Relaxed surfaces of GeIrO4 (Cmmm)

Miller indices refer to the conventional cell with roughly a = 6.3 Å, b = 6.3 Å, c = 3.0 Å. A slab's termination, or an adsorbate's site, needn't be the most stable one. Unless it was free, the lattice is the bulk crystal's, which may come from another functional.

A (010) slab (8 Ge, 8 Ir and 32 O atoms), relaxed in r2SCAN:
48
Lattice="3.0334 0 0 0 12.6809 0 0 0 26.3003" pbc="T T F"
O 0 3.162 7.109
O 0 9.503 7.109
O 1.517 1.151 8.273
Ir 1.517 3.168 8.297
O 1.517 5.184 8.267
O 1.517 7.491 8.273
Ir 1.517 9.508 8.297
O 1.517 11.525 8.267
Ge 0 6.338 8.567
Ge 0 12.678 8.567
O 0 3.172 9.624
O 0 9.512 9.624
O 0 6.334 10.34
O 0 12.675 10.34
O 1.517 1.984 11.543
Ge 0 3.169 11.502
O 1.517 8.325 11.543
Ge 0 9.51 11.502
O 1.517 4.354 11.55
Ir 1.517 6.339 11.64
O 1.517 10.694 11.55
Ir 1.517 12.679 11.641
O 0 0.003 12.898
O 0 6.344 12.898
O 0 3.165 13.402
O 0 9.505 13.402
Ir 1.517 3.169 14.66
Ir 1.517 9.51 14.66
O 1.517 1.183 14.757
O 1.517 5.155 14.75
Ge 0 6.339 14.798
O 1.517 7.524 14.757
O 1.517 11.495 14.75
Ge 0 12.679 14.798
O 0 3.174 15.96
O 0 9.515 15.96
O 0 6.336 16.676
O 0 12.677 16.676
Ge 0 3.17 17.733
Ge 0 9.511 17.733
Ir 1.517 0 18.004
O 1.517 2.017 18.027
O 1.517 4.324 18.033
Ir 1.517 6.34 18.004
O 1.517 8.357 18.027
O 1.517 10.664 18.033
O 0 0.006 19.192
O 0 6.346 19.191

A (110) slab (4 Ge, 4 Ir and 16 O atoms, net moment 0.1 μB), relaxed in r2SCAN with the first 12 atoms held:
24
Lattice="3.0334 0 0 0 4.4658 0 0 0 31.7003" pbc="T T F"
O 1.517 3.659 11.629
Ge 0 0.032 12.465
O 1.517 0.87 13.302
O 0 3.172 13.798
Ir 1.517 2.28 14.7
O 0 1.389 15.602
O 1.517 3.691 16.098
Ge 0 0.063 16.935
O 1.517 0.902 17.771
O 0 3.204 18.267
Ir 1.517 2.312 19.169
O 0 1.42 20.071
O 1.517 3.837 7.023
Ge 0 4.354 7.958
O 1.517 0.948 8.769
O 0 3.157 9.322
Ir 1.517 2.245 10.224
O 0 1.346 11.117
O 1.517 3.731 20.588
Ge 0 0.089 21.393
O 1.517 0.997 22.21
O 0 3.349 22.804
Ir 1.517 2.318 23.634
O 0 1.629 24.592

A (111) slab (10 Ge, 10 Ir and 40 O atoms), relaxed in r2SCAN:
60
Lattice="5.3986 0 0 0.0523 8.9385 0 0 0 25.9305" pbc="T T F"
O 3.196 0.795 7.18
O 0.607 1.201 7.164
O 3.223 5.265 7.18
O 0.633 5.67 7.164
Ir 4.465 2.033 7.91
Ir 4.492 6.502 7.91
Ge 1.754 0.111 8.099
Ge 1.78 4.58 8.099
O 2.82 3.092 8.611
O 2.847 7.562 8.611
O 0.196 3.565 8.735
O 0.222 8.034 8.735
O 4.301 1.35 9.709
O 4.327 5.82 9.709
O 1.533 0.827 9.759
O 1.559 5.296 9.759
Ir 2.721 2.257 10.453
Ge 5.416 4.411 10.453
Ir 2.747 6.726 10.453
Ge 5.442 8.88 10.453
O 1.134 3.13 11.214
O 3.869 3.659 11.22
O 1.16 7.599 11.214
O 3.895 8.128 11.22
O 5.245 0.827 12.171
O 2.625 1.37 12.234
O 5.271 5.296 12.171
O 2.651 5.84 12.234
Ge 3.694 0.01 12.965
Ir 1.008 2.245 12.965
Ge 3.72 4.479 12.965
Ir 1.034 6.714 12.965
O 4.789 3.119 13.697
O 4.816 7.588 13.697
O 2.17 3.662 13.759
O 2.196 8.132 13.759
O 3.546 0.831 14.711
O 0.882 1.359 14.717
O 3.572 5.3 14.711
O 0.909 5.828 14.717
Ge 1.999 0.079 15.477
Ir 4.694 2.232 15.478
Ge 2.025 4.548 15.477
Ir 4.72 6.701 15.478
O 3.114 3.139 16.222
O 0.483 3.662 16.171
O 3.14 7.608 16.222
O 0.509 8.132 16.171
O 1.82 0.924 17.196
O 1.846 5.393 17.196
O 4.594 1.397 17.319
O 4.62 5.866 17.319
Ge 0.262 4.378 17.832
Ge 0.288 8.847 17.832
Ir 2.949 2.457 18.02
Ir 2.975 6.926 18.02
O 1.409 3.288 18.766
O 4.218 3.694 18.75
O 1.435 7.758 18.766
O 4.244 8.163 18.75

A (150) slab (10 Ge, 10 Ir and 40 O atoms, net moment 0.1 μB), relaxed in r2SCAN with the first 25 atoms held:
60
Lattice="3.0334 0 0 0 16.1582 0 0 0 27.9262" pbc="T T F"
Ge 0 13.66 11.493
O 1.517 14.821 11.725
Ir 1.517 0.611 12.11
O 0 7.074 12.101
O 0 10.306 12.12
O 1.517 2.559 12.495
Ge 0 3.72 12.728
O 1.517 4.881 12.961
Ir 1.517 6.83 13.345
O 0 13.293 13.336
O 0 0.367 13.355
O 1.517 8.778 13.73
Ge 0 9.939 13.963
O 1.517 11.1 14.196
O 0 3.354 14.571
O 0 6.586 14.59
Ir 1.517 13.049 14.581
O 1.517 14.997 14.966
Ge 0 0 15.198
O 1.517 1.161 15.431
Ir 1.517 3.109 15.816
O 0 9.572 15.806
O 0 12.805 15.825
O 1.517 5.058 16.201
Ge 0 6.219 16.434
O 0 14.549 7.165
O 1.517 10.077 7.327
Ge 0 11.043 7.82
O 1.517 12.348 7.886
Ir 1.517 14.267 8.314
O 0 4.589 8.38
O 1.517 0.135 8.631
Ge 0 1.204 9.116
O 1.517 2.4 9.085
Ir 1.517 4.361 9.544
O 0 10.788 9.615
O 0 14.044 9.623
O 1.517 6.355 9.868
Ge 0 7.431 10.362
O 1.517 8.62 10.357
O 0 0.859 10.854
O 0 4.101 10.851
Ir 1.517 10.565 10.874
O 1.517 12.5 11.268
O 1.517 7.368 16.666
O 0 2.873 17.085
Ir 1.517 9.302 17.1
O 0 15.808 17.081
O 1.517 11.283 17.609
Ge 0 12.47 17.57
O 1.517 13.568 18.06
O 0 5.755 18.255
O 0 9.059 18.276
Ir 1.517 15.567 18.391
Ge 0 2.569 18.833
O 1.517 1.4 18.88
O 1.517 3.685 19.41
Ir 1.517 5.677 19.566
O 0 15.349 19.559
O 0 5.861 20.712

A (201) slab (10 Ge, 10 Ir and 40 O atoms, net moment 0.7 μB), relaxed in r2SCAN:
60
Lattice="5.3986 0 0 -1.9376 10.2336 0 0 0 25.2785" pbc="T T F"
O 2.066 4.13 6.943
O 3.87 1.819 7.784
Ir 3.681 3.671 7.764
O 3.352 5.779 8.126
O 0.586 6.578 8.051
O -0.787 8.554 8.133
O 1.157 1.176 8.158
Ge 1.545 5.185 8.352
O 0.017 3.902 8.642
O 2.017 9.326 8.56
Ge -1.714 9.975 8.587
Ir -0.936 6.972 9.215
Ir 2.656 1.912 9.263
O 1.589 4.91 10.184
Ge 1.712 8.974 10.337
O 2.876 7.427 10.359
O 3.362 10.069 10.39
O 2.57 0.291 10.465
Ge 0.007 3.814 10.506
O -0.979 5.426 10.524
O 1.19 2.347 10.589
O 0.194 7.877 10.624
O 3.897 2.686 10.707
Ir 2.776 5.828 11.529
Ir 1.054 0.709 11.647
O 1.575 8.824 12.331
O -0.158 3.73 12.39
O 2.623 4.156 12.602
O 1.144 6.216 12.59
Ge 0.05 7.747 12.62
O 4.821 1.097 12.698
Ge 3.752 2.644 12.675
O -1.027 9.275 12.683
O 3.938 6.653 12.941
O 2.25 1.563 12.987
Ir 1.035 4.577 13.698
Ir 2.707 9.654 13.72
O -0.087 7.676 14.625
O 3.676 2.579 14.664
Ge 2.101 1.443 14.848
O 0.936 2.928 14.792
O 1.12 10.097 14.846
O -0.426 5.013 14.948
O 2.251 5.414 14.948
Ge 3.838 6.561 14.907
O 2.593 8.058 14.87
O 0.427 0.33 15.008
Ir -0.413 3.339 16.144
Ir 1 8.542 16.096
O 1.84 1.309 16.695
Ge 1.97 5.666 16.733
O 3.557 6.417 16.713
Ge 0.244 0.118 16.798
O 0.811 6.892 17.138
O -0.57 9.004 17.161
O 2.208 9.394 17.246
O 4.775 1.689 17.32
O 1.382 4.029 17.262
Ir 2.968 2.725 17.429
O 4.161 4.091 17.783

A (221) slab (12 Ge, 12 Ir and 48 O atoms, net moment 2.7 μB), relaxed in r2SCAN with the first 28 atoms held:
72
Lattice="7.5332 0 0 0.0375 8.9386 0 0 0 25.1093" pbc="T T F"
O 1.862 1.347 10.756
O 1.881 5.816 10.756
Ir 0.112 2.25 10.932
Ir 0.13 6.719 10.932
O 5.895 3.153 11.108
O 5.913 7.622 11.108
O 4.366 0.855 11.603
O 4.385 5.325 11.603
Ge 2.647 0.02 11.831
Ge 2.666 4.49 11.831
O 0.948 3.655 12.06
O 0.966 8.124 12.06
O 6.952 1.357 12.555
O 6.971 5.827 12.555
Ir 5.202 2.26 12.73
Ir 5.221 6.73 12.73
O 3.452 3.163 12.906
O 3.471 7.632 12.906
O 1.923 0.866 13.401
O 1.942 5.335 13.401
Ge 0.205 0.031 13.63
Ge 0.223 4.5 13.63
O 6.038 3.665 13.858
O 6.057 8.134 13.858
O 4.509 1.368 14.353
O 4.528 5.837 14.353
Ir 2.759 2.271 14.529
Ir 2.778 6.74 14.529
O 6.559 8.759 7.202
O 6.767 3.549 7.356
O 3.401 3.095 7.511
O 6.782 6.135 7.494
O 3.648 7.662 7.709
O 1.643 0.993 7.884
Ir 5.445 7.304 7.865
Ir 5.18 2.871 7.988
O 1.773 5.37 7.953
Ge 0.242 0.143 8.411
Ge 0.186 4.724 8.37
O 4.332 1.284 8.882
O 4.419 5.814 8.902
Ir 2.593 2.244 9.098
Ir 2.661 6.679 9.091
O 0.88 3.196 9.32
O 0.889 7.613 9.262
O 6.764 0.832 9.76
O 6.812 5.197 9.882
Ge 5.052 4.453 10.046
Ge 5.079 8.922 10.06
O 3.368 3.63 10.296
O 3.398 8.078 10.288
O 1.016 3.261 14.777
O 1.08 7.714 14.78
O 7.017 5.488 15.237
O 7.008 0.991 15.257
Ge 5.408 4.555 15.545
Ge 5.366 0.094 15.569
O 3.691 3.594 15.556
O 3.691 8.071 15.567
O 2.018 1.388 16.141
O 2.026 5.853 16.116
Ir 0.337 6.942 16.404
Ir 0.334 2.373 16.51
O 6.241 3.309 16.616
O 6.232 7.767 16.64
Ge 2.872 0.017 16.917
Ge 2.895 4.502 16.877
O 4.463 0.759 17.115
O 4.502 5.229 17.084
O 1.566 3.625 17.599
O 1.583 8.02 17.59
O 7.527 1.446 17.979

A (130) slab (6 Ge, 6 Ir and 24 O atoms, net moment 0.8 μB), relaxed in r2SCAN with the first 16 atoms held:
36
Lattice="3.0334 0 0 0 10.0204 0 0 0 26.8482" pbc="T T F"
O 1.517 9.127 11.144
O 0 4.591 11.306
Ge 0 8.002 11.514
O 0 1.393 11.721
O 1.517 6.877 11.884
Ir 1.517 4.992 12.51
O 1.517 3.107 13.135
O 0 8.592 13.298
Ge 0 1.982 13.506
O 0 5.394 13.713
O 1.517 0.857 13.876
Ir 1.517 8.993 14.501
O 1.517 7.108 15.127
O 0 2.572 15.29
Ge 0 5.983 15.497
O 0 9.394 15.705
O 1.517 1.017 6.939
O 0 6.573 7.337
Ge 0 0.121 7.547
O 1.517 8.851 7.77
Ir 1.517 7.002 8.436
O 1.517 5.032 9.013
O 0 0.594 9.297
Ge 0 4.031 9.618
O 0 7.389 9.705
O 1.517 2.84 9.762
Ir 1.517 0.978 10.517
O 1.517 4.866 15.873
Ir 1.517 2.996 16.542
O 0 6.673 17.246
O 1.517 1.076 17.297
Ge 0 9.934 17.401
O 0 3.382 17.68
O 1.517 8.893 18.108
Ir 1.517 6.94 18.533
O 0 6.916 19.691

A (150) slab (10 Ge, 10 Ir and 40 O atoms, net moment 0.7 μB), relaxed in r2SCAN with the first 25 atoms held:
60
Lattice="3.0334 0 0 0 16.1582 0 0 0 27.9262" pbc="T T F"
Ge 0 13.66 11.493
O 1.517 14.821 11.725
Ir 1.517 0.611 12.11
O 0 7.074 12.101
O 0 10.306 12.12
O 1.517 2.559 12.495
Ge 0 3.72 12.728
O 1.517 4.881 12.961
Ir 1.517 6.83 13.345
O 0 13.293 13.336
O 0 0.367 13.355
O 1.517 8.778 13.73
Ge 0 9.939 13.963
O 1.517 11.1 14.196
O 0 3.354 14.571
O 0 6.586 14.59
Ir 1.517 13.049 14.581
O 1.517 14.997 14.966
Ge 0 0 15.198
O 1.517 1.161 15.431
Ir 1.517 3.109 15.816
O 0 9.572 15.806
O 0 12.805 15.825
O 1.517 5.058 16.201
Ge 0 6.219 16.434
O 0 14.511 7.171
Ge 0 11.136 7.754
O 1.517 12.288 7.933
Ir 1.517 14.244 8.327
O 0 4.583 8.375
O 1.517 0.104 8.629
Ge 0 1.185 9.111
O 1.517 2.38 9.073
Ir 1.517 4.346 9.541
O 0 10.841 9.626
O 0 14.044 9.631
O 1.517 6.343 9.868
O 1.517 8.622 10.321
Ge 0 7.422 10.362
O 0 4.091 10.849
O 0 0.857 10.852
Ir 1.517 10.573 10.87
O 1.517 12.501 11.282
O 1.517 7.366 16.672
O 0 2.862 17.071
Ir 1.517 9.305 17.097
O 0 15.794 17.079
O 1.517 11.279 17.587
Ge 0 12.46 17.567
O 1.517 13.546 18.057
O 0 5.766 18.292
O 0 9.13 18.258
Ir 1.517 15.546 18.387
Ge 0 2.567 18.823
O 1.517 1.348 18.854
O 1.517 3.624 19.3
O 0 15.308 19.548
Ir 1.517 5.764 19.613
O 1.517 7.477 19.896
O 0 5.316 20.722

A (100) slab (8 Ge, 8 Ir and 32 O atoms), relaxed in r2SCAN:
48
Lattice="3.0334 0 0 0 12.5915 0 0 0 26.1991" pbc="T T F"
O 1.517 0.025 7.142
O 1.517 6.321 7.142
Ge 0 0.021 8.159
Ge 0 6.317 8.159
O 0 1.922 8.335
O 0 4.407 8.304
O 0 8.217 8.335
O 0 10.703 8.304
Ir 1.517 3.169 8.432
Ir 1.517 9.465 8.432
O 1.517 0.006 9.555
O 1.517 6.302 9.555
O 1.517 3.159 10.345
O 1.517 9.454 10.345
Ir 1.517 0.008 11.458
O 0 1.287 11.506
O 0 5.02 11.513
Ir 1.517 6.304 11.458
O 0 7.582 11.506
O 0 11.316 11.513
Ge 0 3.156 11.57
Ge 0 9.452 11.57
O 1.517 3.147 12.708
O 1.517 9.443 12.708
O 1.517 6.289 13.491
O 1.517 12.585 13.491
Ge 0 6.28 14.629
Ge 0 12.576 14.629
O 0 1.854 14.693
Ir 1.517 3.132 14.741
O 0 4.416 14.686
O 0 8.15 14.693
Ir 1.517 9.428 14.741
O 0 10.712 14.686
O 1.517 6.277 15.854
O 1.517 12.573 15.854
O 1.517 3.135 16.645
O 1.517 9.43 16.645
Ir 1.517 6.267 17.767
Ir 1.517 12.563 17.767
O 0 1.219 17.865
O 0 5.029 17.895
O 0 7.514 17.865
O 0 11.325 17.895
Ge 0 3.119 18.04
Ge 0 9.415 18.04
O 1.517 3.116 19.057
O 1.517 9.411 19.057

A (310) slab (12 Ge, 12 Ir and 48 O atoms), relaxed in r2SCAN:
72
Lattice="6.0667 0 0 0 9.9639 0 0 0 26.3387" pbc="T T F"
Ge 0 9.845 7.248
O 3.033 1.971 7.559
O 0 1.804 7.65
O 1.514 6.347 8.026
O 4.552 6.347 8.026
Ir 1.531 2.951 8.216
Ir 4.536 2.951 8.216
O 1.464 9.625 8.411
O 4.602 9.625 8.411
O 0 4.166 8.55
O 3.033 4.164 8.582
Ge 0 6.014 9.003
Ge 3.033 6.042 8.993
O 0 7.759 9.803
O 3.033 7.779 9.787
O 1.511 2.316 10.038
O 4.556 2.316 10.038
Ir 1.512 8.975 10.141
Ir 4.555 8.975 10.141
O 1.519 5.588 10.311
O 4.548 5.588 10.311
O 3.033 0.2 10.615
O 0 0.177 10.671
Ge 0 1.963 11.221
Ge 3.033 1.962 11.213
O 0 3.756 11.733
O 3.033 3.752 11.732
O 1.527 8.325 12.045
O 4.54 8.325 12.045
Ir 1.517 4.975 12.114
Ir 4.55 4.975 12.114
O 1.519 1.624 12.307
O 4.548 1.624 12.307
O 0 6.158 12.566
O 3.033 6.156 12.572
Ge 0 7.942 13.166
Ge 3.033 7.942 13.173
O 0 9.728 13.767
O 3.033 9.726 13.773
O 1.515 4.297 14.032
O 4.552 4.297 14.032
Ir 1.516 0.946 14.225
Ir 4.55 0.946 14.225
O 1.507 7.56 14.294
O 4.56 7.56 14.294
O 0 2.168 14.607
O 3.033 2.165 14.606
Ge 0 3.959 15.126
Ge 3.033 3.957 15.118
O 0 5.721 15.725
O 3.033 5.743 15.668
O 1.514 0.332 16.027
O 4.552 0.332 16.027
Ir 1.521 6.91 16.198
Ir 4.545 6.91 16.198
O 1.523 3.604 16.301
O 4.544 3.604 16.301
O 3.033 8.125 16.536
O 0 8.105 16.553
Ge 0 9.843 17.347
Ge 3.033 9.87 17.336
O 0 1.757 17.757
O 3.033 1.755 17.787
O 1.569 6.259 17.929
O 4.497 6.259 17.929
Ir 1.502 2.969 18.123
Ir 4.565 2.969 18.123
O 1.519 9.538 18.313
O 4.548 9.538 18.313
O 3.033 4.117 18.689
O 0 3.948 18.782
Ge 3.033 6.039 19.092

A (110) slab (8 Ge, 8 Ir and 32 O atoms), relaxed in r2SCAN:
48
Lattice="4.4658 0 0 0 6.0667 0 0 0 32.1969" pbc="T T F"
Ge 0.093 0 7.159
O 1.012 1.434 7.976
O 1.012 4.633 7.976
O 3.258 0 8.59
O 3.192 3.033 8.582
Ir 2.241 1.533 9.347
Ir 2.241 4.534 9.347
O 1.381 0 10.32
O 1.346 3.033 10.271
O 3.634 1.529 10.809
O 3.634 4.538 10.809
Ge 0.034 0 11.613
Ge 0.024 3.033 11.623
O 0.872 1.522 12.463
O 0.872 4.545 12.463
O 3.176 0 12.966
O 3.175 3.033 12.974
Ir 2.28 1.517 13.863
Ir 2.28 4.55 13.863
O 1.383 0 14.758
O 1.384 3.033 14.761
O 3.686 1.516 15.266
O 3.686 4.551 15.266
Ge 0.063 0 16.098
Ge 0.063 3.033 16.099
O 0.906 1.517 16.93
O 0.906 4.549 16.93
O 3.207 0 17.436
O 3.209 3.033 17.439
Ir 2.312 1.517 18.334
Ir 2.312 4.55 18.334
O 1.417 0 19.223
O 1.416 3.033 19.231
O 3.719 1.512 19.734
O 3.719 4.555 19.734
Ge 0.102 0 20.574
Ge 0.092 3.033 20.583
O 0.958 1.504 21.388
O 0.958 4.563 21.388
O 3.246 0 21.925
O 3.21 3.033 21.877
Ir 2.351 1.5 22.85
Ir 2.351 4.566 22.85
O 1.401 0 23.615
O 1.334 3.033 23.607
O 3.58 1.599 24.22
O 3.58 4.467 24.22
Ge 0.033 3.033 25.037

A (221) slab (12 Ge, 12 Ir and 48 O atoms), relaxed in r2SCAN:
72
Lattice="7.5332 0 0 0.0375 8.9386 0 0 0 25.1093" pbc="T T F"
O 5.691 7.551 7.239
O 1.444 8.176 7.24
O 5.446 3.111 7.317
O 3.9 0.963 7.638
O 3.773 5.484 7.683
Ir 7.414 7.344 7.912
O 0.938 3.764 8.212
Ge 2.589 0.064 8.293
Ge 2.519 4.544 8.414
O 6.701 5.618 8.514
O 6.668 1.177 8.672
Ir 5.053 2.172 8.762
Ir 5.035 6.671 8.867
O 3.363 3.151 9.162
O 3.344 7.658 9.219
O 1.601 0.841 9.569
Ge 7.55 4.399 9.742
O 1.64 5.502 9.69
Ge 7.418 8.916 9.881
O 5.903 3.536 9.993
O 5.802 7.961 10.223
O 4.304 1.24 10.47
O 4.267 5.711 10.477
Ir 2.58 2.22 10.744
Ir 2.593 6.749 10.834
O 0.855 3.179 10.93
O 0.863 7.694 11.019
O 6.794 5.32 11.344
O 6.77 0.874 11.41
Ge 5.067 0.016 11.649
Ge 5.115 4.473 11.61
O 3.423 3.6 11.904
O 3.452 8.076 11.956
O 1.84 1.313 12.32
O 1.854 5.792 12.397
Ir 0.134 2.268 12.545
Ir 0.106 6.703 12.559
O 5.919 3.179 12.707
O 5.934 7.658 12.785
O 4.321 0.895 13.148
O 4.35 5.371 13.201
Ge 2.669 0.016 13.456
Ge 2.658 4.498 13.495
O 1.003 8.097 13.695
O 0.979 3.651 13.761
O 6.911 1.277 14.086
O 6.918 5.793 14.175
Ir 5.18 2.222 14.271
Ir 5.193 6.751 14.361
O 3.506 3.26 14.628
O 3.469 7.731 14.635
O 1.971 1.01 14.881
O 1.871 5.435 15.113
Ge 0.356 0.056 15.224
O 6.133 3.47 15.414
Ge 0.223 4.572 15.363
O 6.172 8.13 15.536
O 4.429 1.312 15.886
O 4.41 5.82 15.942
Ir 2.738 2.3 16.238
Ir 2.721 6.799 16.343
O 1.105 7.794 16.433
O 1.072 3.352 16.591
Ge 5.254 4.427 16.691
Ge 5.185 8.907 16.812
O 6.836 5.207 16.893
Ir 0.361 1.626 17.193
O 4 3.487 17.421
O 3.874 8.007 17.467
O 2.327 5.86 17.788
O 6.33 0.795 17.865
O 2.084 1.419 17.866

A (021) slab (10 Ge, 10 Ir and 40 O atoms, net moment 2.8 μB), relaxed in r2SCAN:
60
Lattice="5.3986 0 0 2.0422 10.2683 0 0 0 25.2413" pbc="T T F"
Ge 5.393 0.065 7.219
O 2.512 2.036 8.038
O 6.338 7.23 8.011
O 2.041 4.842 8.205
O 5.215 1.635 8.292
Ir 1.112 3.263 8.335
O 3.566 6.832 8.27
Ir 4.793 8.212 8.335
O 5.85 9.93 8.26
O 4.847 4.216 8.511
O 3.182 9.48 8.484
Ge 3.644 1.277 9.291
Ge 2.035 6.395 9.255
O 0.873 3.255 10.247
O 4.636 8.472 10.232
Ir 4.696 4.415 10.414
O 5.857 6.034 10.426
Ir 3.015 9.575 10.434
O 2.13 0.904 10.468
O 3.527 2.821 10.469
O 1.873 7.955 10.456
O 3.107 5.566 10.627
O 4.763 0.44 10.653
Ge 5.746 7.574 11.536
Ge 2.006 2.46 11.565
O 4.587 4.527 12.408
O 2.904 9.644 12.397
Ir 4.676 0.521 12.621
O 0.438 2.142 12.622
O 1.834 4.042 12.639
Ir 2.998 5.655 12.621
O 4.162 7.267 12.603
O 5.558 9.167 12.62
O 3.091 1.666 12.845
O 1.408 6.783 12.833
Ge 5.648 3.736 13.705
Ge 3.99 8.85 13.676
O 4.589 0.601 14.588
O 2.889 5.743 14.614
O 1.823 0.138 14.773
Ir 2.981 1.734 14.808
O 4.123 3.355 14.786
O 5.538 5.275 14.816
Ir 6.698 6.895 14.827
O 2.469 8.489 14.772
O 1.36 2.838 15.009
O 5.123 8.054 14.994
Ge 3.961 4.914 15.986
Ge 2.352 10.032 15.95
O 6.547 7.094 16.73
O 2.814 1.83 16.757
Ir 1.203 3.098 16.907
Ir 4.884 8.046 16.906
O 6.179 9.674 16.949
O 5.544 1.38 16.982
O 2.43 4.478 16.971
O 3.955 6.468 17.037
O 5.056 4.079 17.231
O 3.484 9.274 17.204
Ge 3.959 0.976 18.023
